Relaxed surfaces of As2Sr3 (R-3c)

Miller indices refer to the conventional cell with roughly a = 7.9 Å, c = 20.6 Å. A slab's termination, or an adsorbate's site, needn't be the most stable one. Unless it was free, the lattice is the bulk crystal's, which may come from another functional.

A (01-12) slab (12 As and 18 Sr atoms), relaxed in r2SCAN:
30
Lattice="7.9023 0 0 0 8.2663 0 0 0 30.1593" pbc="T T F"
Sr 2.739 1.18 7.823
Sr 1.212 5.313 7.823
As 0.052 2.492 8.157
As 3.899 6.625 8.157
Sr 6.271 0.155 9.271
Sr 5.582 4.288 9.271
As 3.964 1.974 10.544
As 7.89 6.107 10.544
Sr 1.138 3.158 11.058
Sr 2.813 7.291 11.058
Sr 5.119 1.63 13.391
Sr 6.734 5.763 13.391
As 7.899 2.853 13.899
As 3.955 6.986 13.899
Sr 1.637 0.534 15.08
Sr 2.314 4.667 15.08
As 3.955 2.348 16.26
As 7.899 6.481 16.26
Sr 6.734 3.571 16.768
Sr 5.119 7.704 16.768
Sr 2.813 2.043 19.101
Sr 1.138 6.176 19.101
As 7.89 3.228 19.615
As 3.964 7.361 19.615
Sr 6.271 0.913 20.889
Sr 5.582 5.046 20.889
As 3.899 2.709 22.002
As 0.052 6.843 22.002
Sr 1.212 4.021 22.336
Sr 2.739 8.154 22.336

A (10-14) slab (12 As and 18 Sr atoms), relaxed in r2SCAN with the first 12 atoms held:
30
Lattice="7.9023 0 0 0 11.4358 0 0 0 27.7754" pbc="T T F"
Sr 6.268 3.374 11.825
Sr 1.635 9.091 11.825
Sr 2.793 4.974 13.034
Sr 5.109 10.692 13.034
As 3.951 2.062 13.561
As 3.951 7.78 13.561
As 0 4.428 14.214
As 0 10.146 14.214
Sr 1.158 1.516 14.741
Sr 6.744 7.234 14.741
Sr 5.586 3.116 15.95
Sr 2.316 8.834 15.95
Sr 3.018 7.814 8.458
Sr 6.94 10.726 9.013
Sr 0.856 4.76 9.117
As 0.176 7.819 9.316
As 0.131 1.927 9.892
As 3.807 4.999 9.979
As 4.138 10.142 10.046
Sr 3.086 1.697 10.404
Sr 5.521 7.396 10.942
Sr 6.333 10.529 16.833
Sr 0.865 4.793 17.372
As 7.715 7.784 17.73
As 0.144 1.491 17.796
As 3.82 4.563 17.883
As 3.775 10.107 18.459
Sr 3.095 1.73 18.658
Sr 4.914 7.2 18.763
Sr 0.933 10.112 19.317

A (11-20) slab (12 As and 18 Sr atoms), relaxed in r2SCAN:
30
Lattice="8.2663 0 0 0.712 11.4136 0 0 0 26.5718" pbc="T T F"
Sr 4.667 8.56 7.998
Sr 1.262 1.196 8.405
Sr 7.36 4.511 8.405
As 6.663 1.653 9.317
As 1.959 4.054 9.317
As 6.892 7.331 9.367
As 2.442 9.789 9.367
Sr 1.623 6.914 10.415
Sr 7.711 10.206 10.415
Sr 4.311 2.853 10.93
Sr 0.178 2.853 11.716
Sr 5.764 6.892 12.184
Sr 3.57 10.229 12.184
As 2.485 1.646 13.313
As 6.137 4.061 13.313
As 2.841 7.353 13.258
As 6.493 9.767 13.258
Sr 5.408 1.185 14.388
Sr 3.214 4.522 14.388
Sr 0.534 8.56 14.855
Sr 4.667 8.56 15.642
Sr 1.267 1.207 16.157
Sr 7.355 4.499 16.157
As 6.536 1.624 17.204
As 2.086 4.082 17.204
As 7.019 7.359 17.255
As 2.315 9.761 17.255
Sr 1.618 6.903 18.166
Sr 7.716 10.218 18.166
Sr 4.311 2.853 18.574

A (11-26) slab (16 As and 24 Sr atoms), relaxed in r2SCAN:
40
Lattice="11.4358 0 0 -5.4606 12.5507 0 0 0 24.2665" pbc="T T F"
Sr 1.529 3.485 7.386
As 1.978 6.297 7.987
Sr -3.567 12.489 7.959
As 7.867 5.708 8.173
Sr -0.911 7.13 8.171
As 4.183 1.982 8.321
Sr 7.336 1.247 8.613
As -0.686 1.763 8.553
Sr 4.968 5.04 8.602
Sr 3.332 8.755 8.979
Sr 9.422 4.194 10.251
Sr 7.464 7.788 10.408
As -3.431 10.873 10.413
As 2.267 11.228 10.407
Sr 5.187 12.243 10.739
Sr 1.784 5.76 11.111
Sr 3.396 1.201 11.219
As 4.593 7.097 11.2
Sr -0.49 10.11 11.238
As -0.985 7.099 11.362
As 7.99 3.411 12.905
Sr 7.494 0.401 13.029
Sr 3.608 9.31 13.047
As 2.412 3.414 13.066
Sr 5.221 4.751 13.156
Sr -3.643 10.818 13.528
Sr -0.46 2.723 13.859
As -0.723 11.833 13.86
As 4.974 12.189 13.853
Sr -2.418 6.317 14.016
Sr 3.672 1.756 15.287
Sr 2.036 5.47 15.664
As -3.746 8.747 15.714
Sr -0.331 9.264 15.654
As 2.822 8.529 15.945
Sr 7.916 3.381 16.095
As -0.862 4.803 16.093
As 5.026 4.214 16.28
Sr 5.111 10.573 16.308
Sr 5.476 7.025 16.881
